Relaxed structures: amorphous Zr59Y21Ti20 oxide

A learned potential made each cell by melting and quenching, and DFT then relaxed it at 0 K.

A cell of the glass, with its volume free (O68Ti7Y8Zr21), relaxed in r2SCAN+rVV10:
104
Lattice="10.8973 0 0 0 10.8973 0 0 0 10.8973" pbc="T T T"
Y 6.657 6.014 0.05
O 5.537 8.053 0.017
Zr 2.244 5.395 0.199
Zr 0.897 8.544 0.177
O 10.098 9.761 0.199
O 9.379 1.768 0.543
O 4.147 2.491 0.499
O 0.352 6.325 0.505
O 2.367 0.838 1.012
O 0.97 2.83 1.045
O 4.446 5.857 1.087
O 6.911 3.247 1.443
Zr 4.014 7.854 1.421
O 2.449 9.167 1.537
O 7.309 9.927 1.523
O 4.905 0.009 1.58
Ti 5.604 1.945 1.602
Ti 2.757 2.535 1.812
O 2.49 4.421 2.003
O 7.534 6.452 1.982
Y 9.687 6.368 2.149
Zr 10.304 2.421 2.307
O 0.071 8.333 2.252
O 0.282 0.366 2.505
Y 9.289 9.917 2.526
Ti 2.067 10.75 2.481
O 4.483 2.988 2.821
O 9.561 4.218 2.766
O 5.455 8.316 2.808
O 2.858 6.911 2.888
Ti 5.912 10.231 3.085
Zr 4.051 5.155 3.263
O 6.221 1.246 3.376
O 8.76 1.571 3.372
O 6.069 5.14 3.448
O 2.649 1.365 3.478
Y 7.562 3.639 3.501
O 8.814 7.824 3.737
O 0.352 5.942 3.783
Zr 6.707 7.067 3.786
Zr 1.229 7.758 3.983
O 0.471 2.714 4.108
O 7.403 9.874 4.169
O 1.867 9.762 4.267
O 4.526 10.276 4.301
Y 4.458 1.871 4.885
Zr 10.823 4.423 4.944
O 4.815 6.571 4.896
O 9.837 10.461 4.86
O 3.621 4.107 4.954
Y 0.833 0.77 5.114
Zr 7.83 0.828 5.099
O 8.854 4.615 5.338
O 6.725 2.835 5.384
O 2.515 7.542 5.549
Zr 8.986 8.728 5.637
O 7.29 7.383 5.774
O 10.848 7.912 5.752
Zr 3.487 9.303 5.758
O 5.924 0.662 6.074
O 9.131 2.063 6.194
O 2.836 0.25 6.415
Zr 4.377 5.299 6.431
O 1.093 4.866 6.532
O 7.976 10.364 6.748
Zr 7.83 3.705 6.849
O 0.708 2.081 6.905
O 6.342 5.108 6.866
O 5.154 9.165 7.213
Y 1.319 7.095 7.424
O 3.798 3.481 7.515
Ti 7.444 6.693 7.482
Ti 6.259 10.6 7.542
O 8.793 8.023 7.648
O 2.706 8.873 7.805
Ti 9.989 1.739 7.869
O 3.498 6.378 7.883
O 8.698 5.362 8.023
Zr 1.653 3.576 8.163
O 4.986 0.939 8.493
O 8.205 2.456 8.488
O 10.136 0.119 8.633
Zr 2.995 10.83 8.585
O 6.167 6.973 8.724
Zr 4.344 7.931 8.959
O 2.351 1.746 9.141
O 10.759 2.848 9.136
O 0.925 5.365 9.073
O 0.029 7.899 9.206
O 7.263 10.016 9.238
Zr 9.168 9.199 9.328
Zr 4.58 2.806 9.363
O 6.164 3.973 9.732
Zr 9.908 5.935 9.676
O 2.978 4.134 9.824
O 4.263 9.801 9.819
O 1.587 10.099 9.928
O 8.598 7.385 10.323
Y 0.523 1.059 10.526
Zr 7.93 2.841 10.517
O 2.782 7.355 10.513
O 6.413 1.376 10.778
O 8.737 4.739 10.816
Zr 6.069 10.202 10.873

A cell of the glass, with its volume free (O63Ti7Y6Zr20), relaxed in r2SCAN+rVV10:
96
Lattice="10.4586 0 0 0 10.4586 0 0 0 10.4586" pbc="T T T"
O 7.01 0.874 0.141
O 4.835 5.852 0.082
O 3.122 7.959 0.467
Zr 8.942 1.638 0.652
O 0.21 8.513 0.711
O 1.445 0.149 0.81
Y 7.409 9.218 1.036
O 0.213 2.523 1.135
Ti 2.835 6.33 1.06
Zr 9.598 6.699 1.227
O 3.866 3.414 1.333
Zr 2.233 2.071 1.494
Ti 5.876 6.02 1.597
Y 5.676 2.077 1.68
O 7.76 5.771 1.828
O 9.076 0.037 1.92
Y 4.373 9.128 1.937
O 9.977 4.809 1.997
O 3.815 0.789 2.092
O 1.315 6.423 2.064
O 6.093 7.738 2.051
O 7.829 2.375 2.44
O 4.1 6.172 2.49
Zr 0.547 9.615 2.498
O 6.321 0.01 2.567
O 5.965 4.379 2.728
O 9.407 8.1 2.87
O 2.058 3.609 3.095
Zr 8.098 4.291 3.219
O 2.428 8.995 3.152
O 1.562 1.01 3.282
Zr 3.976 4.298 3.464
Zr 7.895 0.457 3.736
Zr 0.788 5.192 3.753
O 4.701 2.299 3.949
O 9.882 3.278 4.078
O 9.926 0.296 4.252
Zr 3.408 0.561 4.35
O 9.279 5.672 4.407
O 4.606 9.254 4.43
O 2.752 5.72 4.482
Ti 0.403 1.829 4.622
O 0.827 7.346 4.704
O 7.602 9.163 4.742
Zr 9.193 7.71 4.907
Zr 2.942 7.857 4.873
O 7.358 1.452 5.337
O 7.232 4.208 5.278
O 4.577 4.355 5.496
O 2.034 1.716 5.69
Zr 5.762 2.533 5.799
O 4.808 7.018 5.803
O 2.433 9.58 5.843
O 1.072 4.343 5.854
O 7.529 7.011 6.049
Zr 6.115 8.619 6.098
O 4.51 0.97 6.153
O 10.073 9.113 6.183
Y 9.337 4.359 6.34
O 10.017 2.084 6.375
Zr 2.874 5.11 6.503
Zr 6.059 5.539 6.746
O 2.347 7.06 6.888
O 9.961 6.578 7.003
Ti 0.688 8.006 7.184
Y 9.139 0.296 7.441
Ti 1.215 2.57 7.364
Zr 3.065 0.182 7.526
O 5.776 3.577 7.577
O 4.699 9.299 7.626
O 7.304 9.533 7.616
O 2.883 3.371 7.655
O 7.853 4.975 7.999
O 7.414 1.705 8.134
O 4.211 5.491 8.057
O 1.204 0.923 8.159
O 6.305 7.101 8.151
O 0.116 3.743 8.253
Zr 8.42 7.011 8.499
O 9.997 8.555 8.597
O 2.059 9.024 8.597
Zr 5.972 0.169 8.889
O 4.254 1.189 8.924
Ti 7.191 3.346 8.92
Y 4.226 7.567 8.962
Zr 3.895 3.901 9.528
O 9.621 0.366 9.657
O 9.955 5.945 9.831
Ti 0.702 9.672 9.816
O 2.121 2.853 10.037
O 8.691 3.391 10.072
O 2.272 5.3 10.08
O 5.866 3.345 10.158
Zr 0.358 4.117 10.208
O 5.49 9.212 10.266
O 8.096 7.542 10.38

A cell of the glass, with its volume free (O68Ti7Y8Zr21), relaxed in r2SCAN+rVV10:
104
Lattice="10.9462 0 0 0 10.9462 0 0 0 10.9462" pbc="T T T"
Zr 7.096 1.785 0.13
Zr 8.411 9.219 0.127
Ti 5.369 10.197 0.144
Zr 3.257 4.013 0.247
Zr 7.727 5.576 0.316
Zr 10.934 4.478 0.561
O 1.379 0.756 0.792
Ti 4.651 6.651 0.764
O 7.283 3.682 0.869
O 10.27 9.586 0.862
O 3.557 10.397 1.092
Zr 0.613 8.021 1.159
O 5.563 1.07 1.255
O 4.873 8.444 1.321
O 6.897 9.905 1.398
O 3.236 2.652 1.668
O 4.191 5.176 1.684
O 6.393 6.425 1.689
O 10.535 2.863 1.79
O 9.249 5.342 1.819
O 2.646 7.412 1.754
O 8.129 1.301 2.003
Y 10.488 0.59 2.099
Ti 2.817 1.036 2.1
O 1.442 4.723 2.121
O 8.435 8.03 2.2
O 1.466 9.489 2.409
Ti 3.344 8.903 2.587
Zr 6.487 8.264 2.748
Y 8.355 3.403 2.885
O 0.028 7.356 2.92
Zr 6.317 0.722 3.107
O 4.11 0.637 3.395
O 1.562 1.335 3.491
Zr 0.786 3.373 3.537
Y 3.075 5.776 3.524
Zr 9.089 6.619 3.617
O 4.346 7.741 3.739
O 6.539 2.54 3.928
O 6.048 9.831 3.968
O 10.354 10.445 4.14
O 10.005 2.201 4.159
O 7.97 5.079 4.28
Zr 0.575 8.828 4.325
O 2.672 9.603 4.44
O 2.527 3.799 4.462
O 10.825 4.901 4.592
O 7.341 7.598 4.553
O 7.839 0.413 4.836
O 1.938 7.013 5.12
Zr 3.044 0.679 5.206
Ti 9.486 0.87 5.314
O 4.401 5.194 5.28
O 10.078 7.484 5.291
Y 6.45 5.898 5.724
O 4.894 0.94 5.861
Y 7.077 9.45 5.914
Y 6.628 2.235 6.074
Ti 3.256 3.98 6.206
Zr 0.38 6.007 6.17
Zr 3.162 8.496 6.171
O 1.036 9.015 6.314
O 2.293 2.164 6.422
O 8.804 2.121 6.638
O 5.122 8.906 6.868
O 2.984 10.414 6.887
O 9.864 10.68 6.864
O 7.096 4.199 6.975
O 1.872 4.795 7.136
O 4.64 3.272 7.302
O 9.663 5.42 7.315
O 7.359 7.642 7.448
O 7.01 0.189 7.451
O 5.17 6.104 7.673
Y 4.722 0.318 8.029
O 2.968 7.627 8.046
Zr 0.173 9.416 8.037
Zr 8.867 3.765 8.235
O 0.205 7.247 8.193
Zr 8.74 0.663 8.407
Y 1.389 2.289 8.466
Zr 8.932 7.016 8.518
Zr 5.747 4.47 8.636
O 10.166 2.239 8.675
Zr 5.354 7.883 8.669
O 9.264 9.189 8.894
O 0.784 0.099 8.952
O 7.416 2.516 9.066
O 7.629 5.387 9.103
O 3.12 1.225 9.34
Ti 1.832 6.977 9.393
O 4.157 9.542 9.606
O 5.867 0.509 9.907
O 6.568 8.882 10.016
O 1.493 8.679 10.081
O 4.829 3.531 10.162
O 1.474 3.698 10.247
O 9.5 4.412 10.165
O 5.703 6.299 10.226
O 3.185 6.106 10.334
Zr 2.319 10.642 10.292
O 8.514 0.341 10.426
O 8.81 7.239 10.546
O 0.593 6.401 10.846
